Relaxed crystal structures

AlVO2(BO3) (Pmma), relaxed in r2SCAN+U:
{"group": "Pmma", "cell": {"a": 8.961, "b": 2.849, "c": 6.509}, "sites": [["Al", "2a", 0, 0, 0], ["V", "2f", 0.25, 0.5, 0.3128], ["B", "2f", 0.25, 0.5, 0.7893], ["O", "2f", 0.25, 0.5, 0.581], ["O", "4i", 0.1171, 0, 0.2387], ["O", "4j", 0.1178, 0.5, 0.8955]]}

AlVO2(BO3) (Cc), relaxed in r2SCAN+U:
{"group": "Cc", "cell": {"a": 12.252, "b": 4.488, "c": 5.294, "beta": 106.91}, "sites": [["Al", "4a", 0, 0.7388, 0], ["V", "4a", 0.3016, 0.2628, 0.5545], ["B", "4a", 0.1411, 0.7579, 0.5228], ["O", "4a", 0.1415, 0.4519, 0.5314], ["O", "4a", 0.0539, 0.9127, 0.3508], ["O", "4a", 0.2324, 0.9107, 0.689], ["O", "4a", 0.3519, 0.4243, 0.9014], ["O", "4a", 0.4399, 0.0767, 0.6567]]}

AlVO2(BO3) (Cmc21), relaxed in r2SCAN+U:
{"group": "Cmc2_1", "cell": {"a": 2.952, "b": 8.446, "c": 11.917}, "sites": [["Al", "4a", 0, 0.2219, 0.11], ["V", "4a", 0, 0.2151, 0.4125], ["B", "4a", 0, 0.4979, 0.2494], ["O", "4a", 0, 0.3374, 0.2492], ["O", "4a", 0, 0.5855, 0.3476], ["O", "4a", 0, 0.5905, 0.1535], ["O", "4a", 0, 0.157, 0.9557], ["O", "4a", 0, 0.1546, 0.5539]]}

AlVO2(BO3) (P-1), relaxed in r2SCAN+U:
{"group": "P-1", "cell": {"a": 6.505, "b": 4.488, "c": 5.308, "alpha": 89.86, "beta": 105.78, "gamma": 70.16}, "sites": [["V", "2i", 0.8084, 0.1265, 0.7742], ["Al", "2i", 0.7902, 0.5978, 0.2731], ["B", "2i", 0.4975, 0.7648, 0.7554], ["O", "2i", 0.9106, 0.2191, 0.1221], ["O", "2i", 0.9116, 0.3692, 0.6204], ["O", "2i", 0.4922, 0.4598, 0.7497], ["O", "2i", 0.3209, 0.0089, 0.587], ["O", "2i", 0.6787, 0.8203, 0.9252]]}

AlVO2(BO3) (P-1), relaxed in r2SCAN+U:
{"group": "P-1", "cell": {"a": 29.417, "b": 4.472, "c": 5.299, "alpha": 90.1, "beta": 86.11, "gamma": 85.62}, "sites": [["V", "2i", 0.0406, 0.968, 0.1499], ["V", "2i", 0.0446, 0.4754, 0.6428], ["V", "2i", 0.1293, 0.9549, 0.4091], ["V", "2i", 0.1254, 0.4396, 0.9213], ["V", "2i", 0.2082, 0.8709, 0.713], ["Al", "2i", 0.2122, 0.3992, 0.211], ["Al", "2i", 0.3275, 0.3381, 0.0246], ["Al", "2i", 0.328, 0.8353, 0.5243], ["Al", "2i", 0.4427, 0.7788, 0.3414], ["Al", "2i", 0.4425, 0.2788, 0.8416], ["B", "2i", 0.27, 0.8715, 0.1187], ["B", "2i", 0.2704, 0.3587, 0.613], ["B", "2i", 0.3853, 0.3076, 0.4327], ["B", "2i", 0.3851, 0.8077, 0.9332], ["B", "2i", 0.5, 0.7501, 0.7501], ["O", "2i", 0.0164, 0.7939, 0.851], ["O", "2i", 0.0182, 0.6878, 0.3498], ["O", "2i", 0.0664, 0.1669, 0.4288], ["O", "2i", 0.0682, 0.2695, 0.9289], ["O", "2i", 0.1038, 0.7548, 0.1387], ["O", "2i", 0.1019, 0.6474, 0.6417], ["O", "2i", 0.1525, 0.1153, 0.7244], ["O", "2i", 0.153, 0.2422, 0.2273], ["O", "2i", 0.1871, 0.7268, 0.4132], ["O", "2i", 0.189, 0.5897, 0.9169], ["O", "2i", 0.2699, 0.5632, 0.1151], ["O", "2i", 0.2711, 0.6669, 0.6111], ["O", "2i", 0.2344, 0.0477, 0.0272], ["O", "2i", 0.2347, 0.2263, 0.5155], ["O", "2i", 0.306, 0.0045, 0.2149], ["O", "2i", 0.3055, 0.189, 0.715], ["O", "2i", 0.3852, -0.0007, 0.433], ["O", "2i", 0.3851, 0.1159, 0.9328], ["O", "2i", 0.3498, 0.4795, 0.3348], ["O", "2i", 0.3497, 0.6706, 0.8352], ["O", "2i", 0.4206, 0.4441, 0.5309], ["O", "2i", 0.4206, 0.6359, 0.0309], ["O", "2i", 0.5, 0.4418, 0.7501], ["O", "2i", 0.4646, 0.9219, 0.6521], ["O", "2i", 0.5354, 0.8864, 0.848]]}

AlVO2(BO3) (P21/c), relaxed in r2SCAN+U:
{"group": "P2_1/n", "cell": {"a": 7.889, "b": 7.999, "c": 5.364, "beta": 93.76}, "sites": [["Al", "4e", -0.0429, -0.0299, 0.2432], ["V", "4e", 0.3723, 0.1478, 0.4826], ["B", "4e", 0.2537, 0.2808, -0.018], ["O", "4e", 0.4271, 0.3717, 0.5034], ["O", "4e", 0.4049, 0.3834, -0.0066], ["O", "4e", 0.1073, 0.3963, -0.0191], ["O", "4e", 0.2563, 0.1675, 0.2059], ["O", "4e", 0.2338, 0.1645, 0.7655]]}

AlGeBO5 (Pnnm), relaxed in r2SCAN+U:
{"group": "Pnnm", "cell": {"a": 7.504, "b": 7.689, "c": 5.392}, "sites": [["Al", "4e", 0, 0, 0.2469], ["Ge", "4g", 0.1356, 0.3562, 0], ["B", "4g", 0.2527, 0.741, 0], ["O", "4g", 0.0906, 0.1304, 0], ["O", "4g", 0.1074, 0.6055, 0], ["O", "4g", 0.4141, 0.6389, 0], ["O", "8h", 0.2293, 0.8562, 0.2238]]}

AlVO2(BO3) (P21/c), relaxed in r2SCAN+U:
{"group": "P2_1/n", "cell": {"a": 7.661, "b": 7.991, "c": 5.66, "beta": 96.19}, "sites": [["Al", "4e", -0.0018, -0.0129, 0.2426], ["V", "4e", 0.3579, 0.1434, 0.4924], ["B", "4e", 0.2401, 0.3044, -0.1058], ["O", "4e", 0.4116, 0.3716, 0.497], ["O", "4e", 0.4026, 0.3734, -0.029], ["O", "4e", 0.0961, 0.4024, -0.0776], ["O", "4e", 0.2088, 0.1263, 0.2649], ["O", "4e", 0.2187, 0.1584, 0.7655]]}

AlVO2(BO3) (Pnnm), relaxed in r2SCAN+U:
{"group": "Pnnm", "cell": {"a": 7.571, "b": 7.71, "c": 5.442}, "sites": [["Al", "4g", 0.1388, 0.3731, 0], ["V", "4e", 0, 0, 0.2437], ["B", "4g", 0.2339, 0.7447, 0], ["O", "4g", 0.0945, 0.1413, 0], ["O", "4g", 0.1024, 0.6099, 0], ["O", "4g", 0.4019, 0.647, 0], ["O", "8h", 0.2171, 0.8597, 0.2251]]}

AlVO2(BO3) (P21/c), relaxed in r2SCAN+U:
{"group": "P2_1/c", "cell": {"a": 7.193, "b": 4.364, "c": 9.592, "beta": 109.82}, "sites": [["Al", "4e", 0.0929, 0.0067, 0.3922], ["V", "4e", 0.3001, 0.0291, 0.168], ["B", "4e", 0.2933, 0.5693, 0.3556], ["O", "4e", 0.1072, 0.2181, 0.5623], ["O", "4e", 0.1169, 0.7423, 0.2394], ["O", "4e", 0.2773, 0.2459, 0.3444], ["O", "4e", 0.2827, 0.6991, 0.4926], ["O", "4e", 0.4571, 0.6946, 0.3132]]}
